Relaxed structures: P4/ncc Sr3SiO5(110) on P21/c TaON(100)

1 cell of Sr3SiO5(110) on 4 of TaON(100), with [1-10] along [010]; the film is strained by +3.1% and −4.1% in the plane and +1.4% along its normal. The learned potential PET-MAD placed the film on the substrate, for up to three pairs of terminations. DFT then relaxed up to 6 Å on each side of the interface, with the rest of the substrate held and the rest of the film rigid, and the same atoms of each slab alone.

The interface (64 N, 144 O, 16 Si, 48 Sr and 64 Ta atoms), relaxed in r2SCAN+rVV10:
336
Lattice="10.0627 0 0 0 10.3478 0 0 0 56" pbc="T T F"
O 1.169 0.209 7.502
O 6.2 0.209 7.502
O 1.349 2.797 7.501
O 6.38 2.797 7.501
O 1.169 5.383 7.502
O 6.2 5.383 7.502
O 1.349 7.971 7.501
O 6.38 7.971 7.501
Ta 2.157 1.402 8.644
Ta 7.189 1.402 8.644
Ta 0.357 3.987 8.647
Ta 5.389 3.987 8.647
Ta 2.157 6.575 8.644
Ta 7.189 6.575 8.644
Ta 0.357 9.161 8.647
Ta 5.389 9.161 8.647
N 3.767 0.172 9.235
N 8.798 0.172 9.235
N 3.779 2.757 9.237
N 8.811 2.757 9.237
N 3.767 5.346 9.235
N 8.798 5.346 9.235
N 3.779 7.931 9.237
N 8.811 7.931 9.237
N 1.295 0.059 9.988
N 6.326 0.059 9.988
N 1.22 2.645 9.989
N 6.251 2.645 9.989
N 1.295 5.233 9.988
N 6.326 5.233 9.988
N 1.22 7.819 9.989
N 6.251 7.819 9.989
Ta 4.754 1.399 10.603
Ta 9.785 1.399 10.603
Ta 2.793 3.986 10.601
Ta 7.824 3.986 10.601
Ta 4.754 6.573 10.603
Ta 9.785 6.573 10.603
Ta 2.793 9.16 10.601
Ta 7.824 9.16 10.601
O 3.395 2.288 11.729
O 8.427 2.288 11.729
O 4.152 4.875 11.728
O 9.183 4.875 11.728
O 3.395 7.462 11.729
O 8.427 7.462 11.729
O 4.152 10.049 11.728
O 9.183 10.049 11.728
O 0.857 1.373 12.382
O 5.889 1.373 12.382
O 1.659 3.96 12.381
O 6.691 3.96 12.381
O 0.857 6.547 12.382
O 5.889 6.547 12.382
O 1.659 9.134 12.381
O 6.691 9.134 12.381
Ta 2.291 2.242 13.486
Ta 7.322 2.242 13.486
Ta 0.225 4.829 13.486
Ta 5.256 4.829 13.486
Ta 2.291 7.416 13.486
Ta 7.322 7.416 13.486
Ta 0.225 10.003 13.486
Ta 5.256 10.003 13.486
N 3.742 0.995 14.217
N 8.773 0.995 14.217
N 3.805 3.582 14.217
N 8.837 3.582 14.217
N 3.742 6.169 14.217
N 8.773 6.169 14.217
N 3.805 8.756 14.217
N 8.837 8.756 14.217
N 1.29 0.886 14.776
N 6.321 0.886 14.776
N 1.226 3.473 14.776
N 6.257 3.473 14.776
N 1.29 6.06 14.776
N 6.321 6.06 14.776
N 1.226 8.647 14.776
N 6.257 8.647 14.776
Ta 4.807 2.226 15.508
Ta 9.838 2.226 15.508
Ta 2.74 4.813 15.508
Ta 7.772 4.813 15.508
Ta 4.807 7.4 15.508
Ta 9.838 7.4 15.508
Ta 2.74 9.987 15.508
Ta 7.772 9.987 15.508
O 4.168 0.496 16.632
O 9.199 0.496 16.632
O 3.379 3.083 16.632
O 8.411 3.083 16.632
O 4.168 5.67 16.632
O 9.199 5.67 16.632
O 3.379 8.257 16.632
O 8.411 8.257 16.632
O 0.864 2.208 17.25
O 5.895 2.208 17.25
O 1.652 4.795 17.25
O 6.683 4.795 17.25
O 0.864 7.382 17.25
O 5.895 7.382 17.25
O 1.652 9.969 17.25
O 6.683 9.969 17.25
Ta 0.225 0.478 18.374
Ta 5.256 0.478 18.374
Ta 2.291 3.065 18.374
Ta 7.322 3.065 18.374
Ta 0.225 5.652 18.374
Ta 5.256 5.652 18.374
Ta 2.291 8.239 18.374
Ta 7.322 8.239 18.374
N 3.742 1.818 19.105
N 8.773 1.818 19.105
N 3.805 4.405 19.105
N 8.837 4.405 19.105
N 3.742 6.992 19.105
N 8.773 6.992 19.105
N 3.805 9.579 19.105
N 8.837 9.579 19.105
N 1.29 1.709 19.664
N 6.321 1.709 19.664
N 1.226 4.296 19.664
N 6.257 4.296 19.664
N 1.29 6.883 19.664
N 6.321 6.883 19.664
N 1.226 9.47 19.664
N 6.257 9.47 19.664
Ta 2.74 0.463 20.395
Ta 7.772 0.463 20.395
Ta 4.807 3.049 20.395
Ta 9.838 3.049 20.395
Ta 2.74 5.636 20.395
Ta 7.772 5.636 20.395
Ta 4.807 8.223 20.395
Ta 9.838 8.223 20.395
O 4.166 1.321 21.522
O 9.216 1.308 21.503
O 3.374 3.906 21.521
O 8.382 3.889 21.491
O 4.162 6.492 21.52
O 9.22 6.486 21.497
O 3.374 9.074 21.514
O 8.389 9.076 21.495
O 1.666 0.436 22.148
O 0.88 3.029 22.143
O 6.649 5.609 22.141
O 0.887 8.2 22.142
O 5.871 8.204 22.14
O 6.651 0.438 22.163
O 5.865 3.027 22.151
O 1.664 5.612 22.161
Ta 7.266 3.885 23.215
Ta 7.276 9.067 23.219
Ta 0.314 1.302 23.254
Ta 5.217 1.293 23.306
Ta 2.281 3.9 23.308
Ta 0.309 6.483 23.262
Ta 5.214 6.467 23.281
Ta 2.289 9.07 23.299
N 8.851 5.208 23.825
N 8.781 7.812 23.827
N 3.815 0.034 23.935
N 8.844 0.048 23.879
N 8.759 2.616 23.853
N 3.698 2.633 23.982
N 3.786 5.226 23.966
N 3.712 7.807 23.99
N 6.337 2.547 24.602
N 1.238 2.557 24.599
N 6.285 5.137 24.601
N 1.258 7.732 24.617
N 6.333 7.726 24.552
N 1.234 10.303 24.638
N 1.216 5.132 24.691
N 6.32 10.311 24.672
Ta 9.704 3.866 25.14
Ta 7.858 6.484 25.098
Ta 7.896 1.308 25.18
Ta 4.747 3.885 25.197
Ta 4.758 9.087 25.201
Ta 9.731 9.072 25.159
Ta 2.829 6.544 25.53
Ta 2.757 1.368 25.585
O 8.591 5.013 26.307
O 8.846 7.626 26.328
O 4.207 2.41 26.42
O 8.907 2.456 26.388
O 4.3 7.584 26.405
O 3.652 10.086 26.447
O 8.8 10.245 26.416
O 3.761 4.942 26.483
O 1.808 1.631 27.168
O 1.964 6.822 27.177
Sr 9.959 6.134 27.892
Sr 9.876 1.068 28.429
Sr 3.039 3.556 28.389
Sr 3.131 8.687 28.373
O 0.743 4.342 29.252
O 5.018 9.686 29.496
O 4.869 2.519 29.639
O 1.178 9.693 29.726
O 9.723 7.447 29.753
O 8.975 2.544 30.229
Si 0.016 8.83 30.545
Si 0.184 3.508 30.557
O 3.762 4.732 30.631
Sr 6.869 1.159 30.664
Sr 7.924 6.082 30.844
Si 5.071 8.79 30.84
O 8.81 9.839 30.776
Sr 3.201 0.856 30.895
Si 4.896 3.58 30.87
Sr 1.855 6.224 30.912
O 1.407 2.525 31.036
O 6.254 7.718 31.043
O 3.61 8.034 31.005
O 6.335 4.274 31.189
O 9.896 4.614 31.739
O 0.546 8.271 31.998
O 5.244 9.897 32.048
O 4.522 2.661 32.172
Sr 10.032 0.949 32.54
Sr 4.943 6.149 32.54
O 7.531 1.279 33.136
Sr 7.456 8.914 33.097
O 2.47 0.725 33.238
Sr 2.44 3.451 33.227
O 2.44 5.963 33.237
O 7.662 6.39 33.221
Sr 7.552 3.709 33.298
Sr 2.56 8.676 33.345
Sr 10.049 6.247 33.793
Sr 5.025 1.053 33.881
O 0.281 2.638 34.414
O 5.312 4.564 34.413
O 4.718 7.809 34.415
O 9.753 9.743 34.417
O 3.73 2.643 35.415
O 8.759 4.558 35.412
O 1.268 7.815 35.414
O 6.299 9.733 35.413
Sr 1.876 1.014 35.695
Sr 8.152 1.013 35.696
Si 5.017 3.606 35.694
Si 10.046 3.596 35.696
Sr 3.121 6.189 35.696
Sr 6.908 6.186 35.697
Si 5.014 8.769 35.696
Si 10.046 8.78 35.697
O 6.304 2.645 35.979
O 1.27 4.557 35.98
O 8.756 7.822 35.978
O 3.726 9.729 35.98
O 9.749 2.633 36.974
O 4.719 4.57 36.972
O 5.312 7.808 36.975
O 0.282 9.74 36.977
Sr 5.015 1.014 37.546
Sr 10.046 6.188 37.545
O 7.531 0.737 38.171
O 2.5 1.291 38.171
Sr 7.53 3.496 38.171
Sr 2.502 3.706 38.169
O 7.531 5.909 38.17
O 2.499 6.465 38.17
Sr 7.529 8.671 38.17
Sr 2.501 8.88 38.173
Sr 10.045 1.014 38.794
Sr 5.015 6.188 38.794
O 5.312 2.638 39.363
O 0.28 4.564 39.362
O 9.749 7.809 39.364
O 4.722 9.743 39.366
O 8.761 2.643 40.365
O 3.728 4.558 40.361
O 6.299 7.815 40.363
O 1.268 9.733 40.362
Sr 3.121 1.013 40.645
Sr 6.907 1.014 40.644
Si 5.014 3.596 40.645
Si 10.048 3.606 40.644
Sr 1.877 6.186 40.646
Sr 8.152 6.189 40.645
Si 5.015 8.78 40.646
Si 10.045 8.769 40.645
O 1.272 2.645 40.928
O 6.301 4.557 40.93
O 3.725 7.822 40.927
O 8.757 9.729 40.929
O 4.718 2.633 41.924
O 9.751 4.57 41.921
O 0.281 7.808 41.924
O 5.313 9.74 41.926
Sr 10.047 1.014 42.495
Sr 5.014 6.188 42.495
Sr 7.496 3.734 43.05
Sr 2.492 8.677 43.032
O 2.518 0.742 43.142
O 7.481 1.323 43.142
O 2.594 6.005 43.05
O 7.493 6.383 43.092
Sr 2.476 3.502 43.203
Sr 7.534 8.866 43.18
Sr 4.989 1.019 43.752
Sr 10.011 6.193 43.767
O 9.685 9.789 44.221
O 0.325 2.465 44.324
O 5.185 4.513 44.381
O 4.908 7.726 44.551
O 1.314 7.987 45.118
O 8.69 4.287 45.252
O 1.266 4.681 45.294
Sr 2.985 6.259 45.445
O 6.408 9.823 45.403
Sr 8.279 1.155 45.522
O 3.765 2.509 45.501
Si 0.101 3.596 45.494
Si 9.999 8.764 45.461
Sr 1.828 0.886 45.621
Sr 7.014 6.066 45.576
O 8.741 7.734 45.571
Si 5.132 8.827 45.725
Si 4.885 3.675 45.751
O 3.865 9.83 45.883
O 6.238 2.88 46.233
O 10.027 9.719 46.771
O 0.056 2.74 46.867
O 4.433 4.767 46.888
O 5.489 8.081 47.152
Sr 5.19 1.013 47.363
Sr 7.93 8.912 47.721
Sr 8.046 3.392 47.892
O 7.357 0.863 48.013
O 7.332 5.683 48.142
Sr 5.261 6.165 48.545

The strained slab of P4/ncc Sr3SiO5(110) alone (80 O, 16 Si and 48 Sr atoms), relaxed in r2SCAN+rVV10:
144
Lattice="10.0627 0 0 0 10.3478 0 0 0 34.56" pbc="T T F"
Sr 0.215 6.195 6.897
O 2.287 6.702 7.276
O 2.303 1.131 7.394
Sr 3.012 8.98 7.587
Sr 2.876 3.42 7.759
Sr 0.156 0.983 8.12
O 0.475 4.29 8.267
O 9.504 7.582 8.571
O 5.083 9.656 8.596
O 4.981 2.635 8.683
O 1.22 9.488 9.246
O 8.894 2.547 9.538
Si 0.106 3.541 9.692
Si 9.923 8.692 9.708
Sr 6.845 1.153 9.869
O 3.693 4.617 9.893
Sr 1.968 6.304 9.853
O 8.799 9.858 9.931
Sr 3.253 0.849 9.958
O 1.373 2.531 10.007
Si 4.96 3.591 9.993
Sr 8.009 6.108 10.009
Si 5.133 8.784 9.962
O 6.302 7.7 10.155
O 3.662 8.082 10.188
O 6.335 4.381 10.322
O 9.974 4.65 10.864
O 0.154 7.863 11.082
O 5.339 9.902 11.149
O 4.665 2.567 11.238
Sr 10.01 1.003 11.707
Sr 4.964 6.182 11.671
O 2.446 0.709 12.311
O 7.543 1.27 12.31
Sr 2.506 3.494 12.259
O 2.461 5.992 12.343
Sr 7.495 8.868 12.258
Sr 7.486 3.704 12.442
O 7.621 6.346 12.386
Sr 2.458 8.626 12.406
Sr 10.059 6.17 12.911
Sr 5.004 1 13.011
O 0.27 2.633 13.523
O 5.3 4.559 13.522
O 4.707 7.804 13.524
O 9.742 9.738 13.526
O 3.718 2.638 14.525
O 8.748 4.553 14.521
O 1.256 7.81 14.523
O 6.288 9.728 14.522
Sr 1.864 1.009 14.804
Sr 8.141 1.008 14.805
Si 5.005 3.601 14.804
Si 10.034 3.591 14.805
Sr 3.11 6.184 14.805
Sr 6.897 6.181 14.806
Si 5.003 8.764 14.805
Si 10.035 8.776 14.806
O 6.292 2.64 15.088
O 1.259 4.552 15.09
O 8.745 7.817 15.087
O 3.714 9.724 15.089
O 9.737 2.629 16.084
O 4.708 4.565 16.081
O 5.301 7.803 16.084
O 0.27 9.736 16.086
Sr 5.004 1.009 16.655
Sr 10.034 6.183 16.654
O 7.52 0.732 17.28
O 2.489 1.286 17.28
Sr 7.519 3.491 17.28
Sr 2.491 3.701 17.278
O 7.52 5.904 17.279
O 2.488 6.46 17.28
Sr 7.517 8.666 17.279
Sr 2.49 8.875 17.282
Sr 10.034 1.009 17.903
Sr 5.004 6.183 17.903
O 5.301 2.633 18.472
O 0.269 4.559 18.471
O 9.738 7.804 18.473
O 4.71 9.738 18.476
O 8.75 2.638 19.474
O 3.716 4.553 19.47
O 6.288 7.81 19.472
O 1.256 9.728 19.472
Sr 3.11 1.008 19.754
Sr 6.896 1.009 19.753
Si 5.003 3.591 19.754
Si 10.037 3.601 19.753
Sr 1.865 6.181 19.755
Sr 8.141 6.184 19.754
Si 5.004 8.776 19.755
Si 10.034 8.764 19.754
O 1.261 2.64 20.038
O 6.29 4.552 20.039
O 3.714 7.817 20.036
O 8.746 9.724 20.038
O 4.706 2.629 21.033
O 9.739 4.565 21.03
O 0.269 7.803 21.034
O 5.302 9.736 21.035
Sr 10.035 1.009 21.604
Sr 5.003 6.183 21.604
Sr 2.481 8.672 22.141
Sr 7.485 3.729 22.159
O 2.582 6 22.16
O 7.482 6.379 22.201
O 2.507 0.738 22.251
O 7.47 1.318 22.252
Sr 2.465 3.497 22.312
Sr 7.523 8.861 22.289
Sr 4.978 1.014 22.861
Sr 10 6.188 22.876
O 9.674 9.784 23.33
O 0.314 2.46 23.433
O 5.174 4.508 23.49
O 4.897 7.721 23.66
O 1.302 7.982 24.227
O 8.679 4.282 24.361
O 1.255 4.676 24.403
O 6.396 9.818 24.512
Sr 8.267 1.15 24.631
O 3.754 2.504 24.61
Si 0.089 3.591 24.603
Sr 2.974 6.254 24.554
Si 9.988 8.76 24.571
Sr 1.817 0.881 24.73
Sr 7.003 6.061 24.685
O 8.729 7.729 24.68
Si 5.121 8.822 24.834
Si 4.873 3.67 24.86
O 3.853 9.825 24.992
O 6.226 2.875 25.342
O 10.016 9.714 25.88
O 0.044 2.735 25.977
O 4.422 4.762 25.997
O 5.477 8.076 26.261
Sr 5.179 1.008 26.472
Sr 7.919 8.908 26.83
Sr 8.035 3.387 27.001
O 7.345 0.858 27.122
O 7.321 5.678 27.251
Sr 5.25 6.16 27.654

The interface (64 N, 144 O, 16 Si, 48 Sr and 64 Ta atoms), relaxed in r2SCAN+rVV10:
336
Lattice="10.0627 0 0 0 10.3478 0 0 0 53.76" pbc="T T F"
O 1.169 0.209 6.996
O 6.2 0.209 6.996
O 1.349 2.797 6.995
O 6.38 2.797 6.995
O 1.169 5.383 6.996
O 6.2 5.383 6.996
O 1.349 7.971 6.995
O 6.38 7.971 6.995
Ta 2.157 1.402 8.138
Ta 7.189 1.402 8.138
Ta 0.357 3.987 8.141
Ta 5.389 3.987 8.141
Ta 2.157 6.575 8.138
Ta 7.189 6.575 8.138
Ta 0.357 9.161 8.141
Ta 5.389 9.161 8.141
N 3.767 0.172 8.729
N 8.798 0.172 8.729
N 3.779 2.757 8.731
N 8.811 2.757 8.731
N 3.767 5.346 8.729
N 8.798 5.346 8.729
N 3.779 7.931 8.731
N 8.811 7.931 8.731
N 1.295 0.059 9.483
N 6.326 0.059 9.483
N 1.22 2.645 9.484
N 6.251 2.645 9.484
N 1.295 5.233 9.483
N 6.326 5.233 9.483
N 1.22 7.819 9.484
N 6.251 7.819 9.484
Ta 4.754 1.399 10.098
Ta 9.785 1.399 10.098
Ta 2.793 3.986 10.096
Ta 7.824 3.986 10.096
Ta 4.754 6.573 10.098
Ta 9.785 6.573 10.098
Ta 2.793 9.16 10.096
Ta 7.824 9.16 10.096
O 3.395 2.288 11.223
O 8.427 2.288 11.223
O 4.152 4.875 11.222
O 9.183 4.875 11.222
O 3.395 7.462 11.223
O 8.427 7.462 11.223
O 4.152 10.049 11.222
O 9.183 10.049 11.222
O 0.857 1.373 11.876
O 5.889 1.373 11.876
O 1.659 3.96 11.875
O 6.691 3.96 11.875
O 0.857 6.547 11.876
O 5.889 6.547 11.876
O 1.659 9.134 11.875
O 6.691 9.134 11.875
Ta 2.291 2.242 12.98
Ta 7.322 2.242 12.98
Ta 0.225 4.829 12.98
Ta 5.256 4.829 12.98
Ta 2.291 7.416 12.98
Ta 7.322 7.416 12.98
Ta 0.225 10.003 12.98
Ta 5.256 10.003 12.98
N 3.742 0.995 13.711
N 8.773 0.995 13.711
N 3.805 3.582 13.711
N 8.837 3.582 13.711
N 3.742 6.169 13.711
N 8.773 6.169 13.711
N 3.805 8.756 13.711
N 8.837 8.756 13.711
N 1.29 0.886 14.271
N 6.321 0.886 14.271
N 1.226 3.473 14.271
N 6.257 3.473 14.271
N 1.29 6.06 14.271
N 6.321 6.06 14.271
N 1.226 8.647 14.271
N 6.257 8.647 14.271
Ta 4.807 2.226 15.002
Ta 9.838 2.226 15.002
Ta 2.74 4.813 15.002
Ta 7.772 4.813 15.002
Ta 4.807 7.4 15.002
Ta 9.838 7.4 15.002
Ta 2.74 9.987 15.002
Ta 7.772 9.987 15.002
O 4.168 0.496 16.126
O 9.199 0.496 16.126
O 3.379 3.083 16.126
O 8.411 3.083 16.126
O 4.168 5.67 16.126
O 9.199 5.67 16.126
O 3.379 8.257 16.126
O 8.411 8.257 16.126
O 0.864 2.208 16.744
O 5.895 2.208 16.744
O 1.652 4.795 16.744
O 6.683 4.795 16.744
O 0.864 7.382 16.744
O 5.895 7.382 16.744
O 1.652 9.969 16.744
O 6.683 9.969 16.744
Ta 0.225 0.478 17.868
Ta 5.256 0.478 17.868
Ta 2.291 3.065 17.868
Ta 7.322 3.065 17.868
Ta 0.225 5.652 17.868
Ta 5.256 5.652 17.868
Ta 2.291 8.239 17.868
Ta 7.322 8.239 17.868
N 3.742 1.818 18.599
N 8.773 1.818 18.599
N 3.805 4.405 18.599
N 8.837 4.405 18.599
N 3.742 6.992 18.599
N 8.773 6.992 18.599
N 3.805 9.579 18.599
N 8.837 9.579 18.599
N 1.29 1.709 19.158
N 6.321 1.709 19.158
N 1.226 4.296 19.158
N 6.257 4.296 19.158
N 1.29 6.883 19.158
N 6.321 6.883 19.158
N 1.226 9.47 19.158
N 6.257 9.47 19.158
Ta 2.74 0.463 19.89
Ta 7.772 0.463 19.89
Ta 4.807 3.049 19.89
Ta 9.838 3.049 19.89
Ta 2.74 5.636 19.89
Ta 7.772 5.636 19.89
Ta 4.807 8.223 19.89
Ta 9.838 8.223 19.89
O 4.197 1.312 20.998
O 9.194 1.311 21.017
O 3.362 3.9 20.989
O 8.4 3.897 21.006
O 4.173 6.493 21.006
O 9.211 6.484 20.992
O 3.36 9.074 20.989
O 8.401 9.079 21.007
O 1.63 0.441 21.637
O 0.832 3.029 21.639
O 1.622 5.602 21.635
O 6.687 5.617 21.642
O 0.849 8.202 21.636
O 5.907 8.201 21.639
O 6.695 0.436 21.674
O 5.923 3.018 21.655
Ta 2.245 3.889 22.707
Ta 2.254 9.061 22.709
Ta 0.182 1.282 22.786
Ta 5.347 1.312 22.775
Ta 7.314 3.896 22.793
Ta 0.183 6.455 22.764
Ta 5.325 6.489 22.761
Ta 7.304 9.056 22.801
N 3.858 0.037 23.345
N 3.763 2.644 23.318
N 3.796 5.228 23.37
N 8.827 5.208 23.389
N 3.737 7.823 23.389
N 8.72 7.779 23.39
N 8.81 0.035 23.485
N 8.728 2.612 23.492
N 1.298 2.537 24.05
N 1.272 5.134 24.123
N 6.24 5.117 24.106
N 1.282 7.708 24.074
N 6.254 7.75 24.125
N 1.273 10.303 24.079
N 6.279 2.566 24.191
N 6.288 10.305 24.231
Ta 2.853 1.325 24.625
Ta 9.806 9.015 24.638
Ta 4.651 3.874 24.679
Ta 9.789 3.892 24.666
Ta 2.844 6.49 24.657
Ta 4.646 9.122 24.739
Ta 7.777 1.307 25.02
Ta 7.772 6.486 24.953
O 3.714 2.53 25.83
O 8.712 4.939 25.848
O 9.114 7.602 25.831
O 3.536 10.262 25.838
O 3.73 5.125 25.896
O 3.772 7.681 25.897
O 9.313 2.481 25.95
O 9.1 10.152 26.018
O 6.834 6.559 26.625
O 7.2 1.372 26.773
Sr 7.714 8.78 27.526
Sr 7.537 3.811 27.567
Sr 4.762 6.4 27.748
Sr 0.014 1.156 27.801
O 5.46 9.494 28.19
O 5.21 2.8 28.47
O 9.763 4.777 28.458
O 9.958 7.879 28.561
O 6.232 5.024 29.446
O 8.841 10.111 29.43
O 1.119 2.616 29.455
Sr 6.759 1.123 29.641
Sr 3.195 1.337 29.566
O 3.893 7.769 29.646
Si 5.112 8.861 29.628
Si 10.015 3.739 29.651
Si 5.085 3.858 29.674
Sr 1.785 6.385 29.674
Si 10.039 9 29.706
O 8.619 2.846 29.81
O 3.671 4.674 29.826
O 1.34 9.905 29.795
Sr 8.28 6.339 29.865
O 6.483 8.06 30.089
O 4.771 10.063 30.703
O 5.341 2.977 31.034
O 0.26 4.661 30.978
O 9.813 8.167 31.099
Sr 10.056 1.202 31.483
Sr 5.056 6.356 31.492
Sr 2.531 9.096 32.019
O 7.512 0.962 32.129
O 2.563 1.442 32.05
Sr 2.539 3.92 32.114
O 2.457 6.598 32.098
Sr 7.553 3.626 32.171
O 7.618 6.089 32.191
Sr 7.583 8.863 32.219
Sr 5.026 1.207 32.725
Sr 0.028 6.372 32.805
O 9.775 2.824 33.329
O 4.747 4.758 33.332
O 5.338 8.001 33.328
O 0.306 9.927 33.327
O 6.324 2.83 34.328
O 1.293 4.748 34.328
O 8.786 8.006 34.33
O 3.753 9.92 34.326
Sr 1.902 1.201 34.611
Sr 8.178 1.204 34.61
Si 0.008 3.784 34.61
Si 5.04 3.795 34.611
Sr 3.147 6.376 34.61
Sr 6.932 6.377 34.609
Si 0.011 8.969 34.609
Si 5.04 8.959 34.61
O 3.75 2.837 34.892
O 8.782 4.743 34.895
O 1.298 8.008 34.894
O 6.327 9.92 34.895
O 0.306 2.823 35.89
O 5.338 4.755 35.891
O 4.743 7.996 35.889
O 9.776 9.933 35.886
Sr 5.04 1.203 36.46
Sr 0.009 6.377 36.46
O 2.525 0.924 37.084
O 7.556 1.48 37.085
Sr 2.523 3.686 37.084
Sr 7.558 3.895 37.087
O 2.526 6.099 37.086
O 7.557 6.654 37.086
Sr 2.524 8.859 37.086
Sr 7.559 9.069 37.083
Sr 0.009 1.202 37.708
Sr 5.039 6.376 37.709
O 4.743 2.824 38.278
O 9.778 4.758 38.281
O 0.306 8.001 38.277
O 5.337 9.927 38.276
O 1.293 2.83 39.278
O 6.325 4.748 39.277
O 3.755 8.006 39.279
O 8.785 9.92 39.276
Sr 3.146 1.204 39.559
Sr 6.933 1.201 39.56
Si 0.009 3.795 39.56
Si 5.039 3.784 39.559
Sr 1.901 6.377 39.558
Sr 8.178 6.376 39.559
Si 0.008 8.959 39.56
Si 5.042 8.969 39.558
O 8.782 2.837 39.841
O 3.751 4.743 39.844
O 6.329 8.008 39.843
O 1.295 9.92 39.844
O 5.337 2.823 40.839
O 0.307 4.755 40.84
O 9.774 7.996 40.838
O 4.745 9.933 40.836
Sr 0.008 1.203 41.409
Sr 5.041 6.377 41.409
O 7.559 0.94 42.04
O 2.417 1.409 41.972
Sr 7.541 3.667 42
Sr 2.584 3.861 42.04
O 7.552 6.114 42.042
O 2.634 6.582 41.969
Sr 7.57 8.839 42.001
Sr 2.467 9.033 42.036
Sr 5.029 1.148 42.659
Sr 0.018 6.32 42.659
O 9.591 2.945 43.259
O 5.519 8.116 43.259
O 0.092 10.174 43.45
O 4.953 4.996 43.45
O 3.828 2.692 44.224
O 6.428 2.915 44.242
O 1.454 4.58 44.162
O 1.219 7.868 44.208
O 8.682 8.092 44.243
O 3.594 9.747 44.159
Sr 8.202 1.18 44.414
Sr 6.91 6.354 44.415
Sr 1.91 1.253 44.523
Si 5.042 3.747 44.482
Si 0.013 3.861 44.529
Sr 3.139 6.435 44.513
Si 0.008 8.922 44.478
Si 5.036 9.033 44.528
O 9.023 5.087 44.809
O 6.088 10.26 44.807
O 0.281 2.872 45.781
O 4.774 8.044 45.781
O 4.863 4.194 46.031
O 0.195 9.362 46.029
Sr 5.152 1.548 46.361
Sr 9.961 6.727 46.359
Sr 2.434 3.857 46.63
Sr 2.623 9.017 46.644
O 3.038 1.069 46.791
O 2.016 6.259 46.788

The strained slab of P4/ncc Sr3SiO5(110) alone (80 O, 16 Si and 48 Sr atoms), relaxed in r2SCAN+rVV10:
144
Lattice="10.0627 0 0 0 10.3478 0 0 0 33.6" pbc="T T F"
O 8.053 1.261 7.09
O 7.034 6.424 7.094
Sr 7.653 3.682 7.25
Sr 7.437 8.844 7.255
Sr 0.11 0.784 7.53
Sr 4.91 5.957 7.533
O 5.232 3.342 7.861
O 9.858 8.511 7.86
O 9.81 4.68 8.083
O 5.282 9.848 8.079
O 1.029 2.434 9.052
O 3.989 7.609 9.05
Si 10.059 3.679 9.332
Si 5.026 8.851 9.329
Sr 6.925 1.103 9.354
Si 5.029 3.788 9.411
Sr 8.158 6.271 9.366
Si 10.053 8.961 9.409
Sr 3.152 1.193 9.489
Sr 1.865 6.366 9.486
O 3.629 4.602 9.633
O 1.389 9.777 9.634
O 8.602 2.989 9.697
O 6.226 4.858 9.685
O 6.479 8.155 9.697
O 8.854 10.031 9.675
O 5.13 2.54 10.447
O 9.95 7.716 10.448
O 0.486 4.578 10.613
O 4.536 9.752 10.609
Sr 10.039 1.245 11.227
Sr 5.041 6.42 11.228
O 2.516 1.426 11.835
Sr 7.439 3.669 11.838
O 2.504 6.6 11.835
Sr 7.641 8.844 11.836
O 7.443 0.967 11.902
Sr 2.546 3.888 11.904
O 7.641 6.141 11.905
Sr 2.476 9.062 11.901
Sr 5.041 1.109 12.459
Sr 10.043 6.285 12.461
O 9.76 2.807 13.049
O 5.322 7.984 13.048
O 0.29 9.91 13.047
O 4.732 4.741 13.052
O 6.309 2.813 14.048
O 1.278 4.731 14.047
O 8.771 7.989 14.05
O 3.738 9.903 14.046
Sr 1.887 1.184 14.331
Sr 8.162 1.187 14.33
Si 5.025 3.778 14.331
Si 10.055 3.767 14.33
Sr 3.131 6.359 14.33
Sr 6.917 6.36 14.329
Si 5.024 8.942 14.33
Si 10.058 8.952 14.329
O 3.735 2.82 14.612
O 8.767 4.726 14.614
O 1.282 7.991 14.614
O 6.311 9.903 14.615
O 0.291 2.806 15.609
O 5.323 4.738 15.611
O 4.728 7.979 15.609
O 9.761 9.916 15.606
Sr 5.024 1.186 16.18
Sr 10.057 6.36 16.18
O 2.51 0.907 16.804
O 7.541 1.463 16.805
Sr 2.508 3.669 16.804
Sr 7.542 3.878 16.807
O 2.51 6.082 16.806
O 7.542 6.637 16.805
Sr 2.509 8.842 16.806
Sr 7.544 9.052 16.803
Sr 10.057 1.185 17.428
Sr 5.024 6.359 17.428
O 4.728 2.807 17.998
O 9.763 4.741 18.001
O 0.291 7.984 17.997
O 5.322 9.91 17.996
O 1.278 2.813 18.997
O 6.309 4.731 18.997
O 3.74 7.989 18.999
O 8.769 9.903 18.995
Sr 3.131 1.187 19.279
Sr 6.918 1.184 19.28
Si 5.024 3.767 19.279
Si 10.056 3.778 19.28
Sr 1.886 6.36 19.278
Sr 8.163 6.359 19.279
Si 10.056 8.942 19.279
Si 5.027 8.952 19.278
O 8.766 2.82 19.561
O 3.736 4.726 19.564
O 6.314 7.991 19.563
O 1.28 9.903 19.564
O 5.322 2.806 20.559
O 0.292 4.738 20.56
O 9.759 7.979 20.558
O 4.729 9.916 20.555
Sr 10.056 1.186 21.129
Sr 5.025 6.36 21.129
O 2.402 1.393 21.692
Sr 7.526 3.65 21.72
O 2.618 6.565 21.689
Sr 7.555 8.822 21.721
O 7.543 0.923 21.76
Sr 2.569 3.844 21.76
O 7.537 6.097 21.761
Sr 2.451 9.016 21.756
Sr 5.014 1.131 22.379
Sr 0.003 6.303 22.379
O 9.576 2.928 22.979
O 5.504 8.099 22.979
O 4.937 4.979 23.17
O 0.077 10.156 23.169
O 3.813 2.675 23.944
O 1.439 4.563 23.881
O 1.204 7.851 23.927
O 3.579 9.73 23.879
O 6.413 2.898 23.961
O 8.667 8.075 23.963
Sr 8.186 1.163 24.133
Sr 6.894 6.338 24.135
Sr 1.895 1.236 24.243
Si 5.027 3.73 24.201
Si 10.06 3.844 24.248
Sr 3.124 6.418 24.233
Si 10.055 8.905 24.198
Si 5.021 9.016 24.248
O 9.008 5.07 24.529
O 6.073 10.243 24.527
O 0.266 2.855 25.5
O 4.759 8.027 25.5
O 0.18 9.345 25.749
O 4.848 4.177 25.751
Sr 5.137 1.531 26.081
Sr 9.946 6.71 26.079
Sr 2.419 3.84 26.349
Sr 2.608 9 26.363
O 3.023 1.052 26.51
O 2.001 6.242 26.508
